Relaxed surfaces of Mg2TeO5 (Cmcm)

Miller indices refer to the conventional cell with roughly a = 3.7 Å, b = 10.2 Å, c = 10.2 Å. A slab's termination, or an adsorbate's site, needn't be the most stable one. Unless it was free, the lattice is the bulk crystal's, which may come from another functional.

A (100) slab (24 Mg, 60 O and 12 Te atoms), relaxed in r2SCAN:
96
Lattice="9.8924 0 0 0 10.1624 0 0 0 24.0081" pbc="T T F"
O 1.158 0.43 6.963
O 3.788 0.43 6.963
O 6.104 9.732 6.963
O 8.735 9.732 6.963
O 7.419 2.568 7.129
O 1.022 2.938 7.124
O 3.925 2.938 7.124
O 5.968 7.225 7.124
O 8.871 7.225 7.124
O 2.473 7.594 7.129
Mg 5.596 1.5 7.211
Mg 9.243 1.5 7.211
Mg 0.65 8.662 7.211
Mg 4.296 8.662 7.211
Te 2.473 1.737 7.282
Te 7.419 8.425 7.282
Te 7.419 3.186 8.944
Te 2.473 6.977 8.944
O 6.109 4.533 8.986
O 8.729 4.533 8.986
O 1.163 5.63 8.986
O 3.783 5.63 8.986
O 5.876 1.976 9.131
O 8.963 1.976 9.131
O 2.473 2.133 9.142
Mg 0.657 3.691 9.079
Mg 4.289 3.691 9.079
Mg 5.603 6.471 9.079
Mg 9.235 6.471 9.079
O 7.419 8.03 9.142
O 0.93 8.186 9.131
O 4.016 8.186 9.131
O 7.419 2.783 10.981
O 1.023 3.093 11.025
O 3.924 3.093 11.025
O 5.969 7.069 11.025
O 8.87 7.069 11.025
O 2.473 7.38 10.981
O 1.149 0.517 11.11
O 3.797 0.517 11.11
Mg 5.613 1.408 11.051
Mg 9.226 1.408 11.051
Te 2.473 1.817 11.134
Te 7.419 8.345 11.134
Mg 0.667 8.755 11.051
Mg 4.28 8.755 11.051
O 6.096 9.645 11.11
O 8.743 9.645 11.11
Te 7.419 3.264 12.874
O 6.096 4.564 12.898
O 8.743 4.564 12.898
O 1.149 5.599 12.898
O 3.797 5.599 12.898
Te 2.473 6.898 12.874
O 5.969 1.988 12.983
O 8.87 1.988 12.983
O 2.473 2.299 13.027
Mg 0.667 3.674 12.957
Mg 4.28 3.674 12.957
Mg 5.613 6.489 12.957
Mg 9.226 6.489 12.957
O 7.419 7.864 13.027
O 1.023 8.175 12.983
O 3.924 8.175 12.983
Mg 5.603 1.39 14.929
Mg 9.235 1.39 14.929
O 7.419 2.949 14.866
O 0.93 3.105 14.877
O 4.016 3.105 14.877
O 5.876 7.058 14.877
O 8.963 7.058 14.877
O 2.473 7.214 14.866
Mg 0.657 8.772 14.929
Mg 4.289 8.772 14.929
O 1.163 0.549 15.022
O 3.783 0.549 15.022
O 6.109 9.614 15.022
O 8.729 9.614 15.022
Te 2.473 1.895 15.064
Te 7.419 8.267 15.064
Te 7.419 3.344 16.726
Te 2.473 6.818 16.726
Mg 0.65 3.581 16.797
Mg 4.296 3.581 16.797
Mg 5.596 6.581 16.797
Mg 9.243 6.581 16.797
O 5.968 2.143 16.884
O 8.871 2.143 16.884
O 2.473 2.513 16.88
O 7.419 7.649 16.88
O 1.022 8.019 16.884
O 3.925 8.019 16.884
O 6.104 4.651 17.045
O 8.735 4.651 17.045
O 1.158 5.511 17.045
O 3.788 5.511 17.045

A (001) slab (8 Mg, 20 O and 4 Te atoms), relaxed in r2SCAN:
32
Lattice="3.8753 0 0 1.9376 5.0812 0 0 0 32.7739" pbc="T T F"
O 3.875 0.994 7.386
Mg 1.938 4.237 7.933
O 3.875 3.653 7.977
Te 3.875 1.987 8.921
O 1.938 2.406 9.074
O 3.875 0.386 9.987
O 3.875 2.925 10.638
Mg 1.938 3.593 10.871
Mg 3.875 1.366 12.033
O 1.938 1.955 12.473
O 1.938 4.553 12.586
O 3.875 2.812 13.929
Te 1.938 3.239 13.923
O 1.938 4.561 15.228
O 1.938 1.991 15.4
Mg 3.875 1.405 15.722
Mg 1.938 3.677 17.052
O 3.875 3.09 17.374
O 3.875 0.52 17.546
O 1.938 2.269 18.845
Te 3.875 1.842 18.851
O 3.875 0.528 20.188
O 3.875 3.127 20.301
Mg 1.938 3.716 20.741
Mg 3.875 1.488 21.903
O 1.938 2.156 22.136
O 1.938 4.695 22.787
O 3.875 2.676 23.7
Te 1.938 3.094 23.853
Mg 3.875 0.844 24.841
O 1.938 1.428 24.797
O 1.938 4.087 25.388
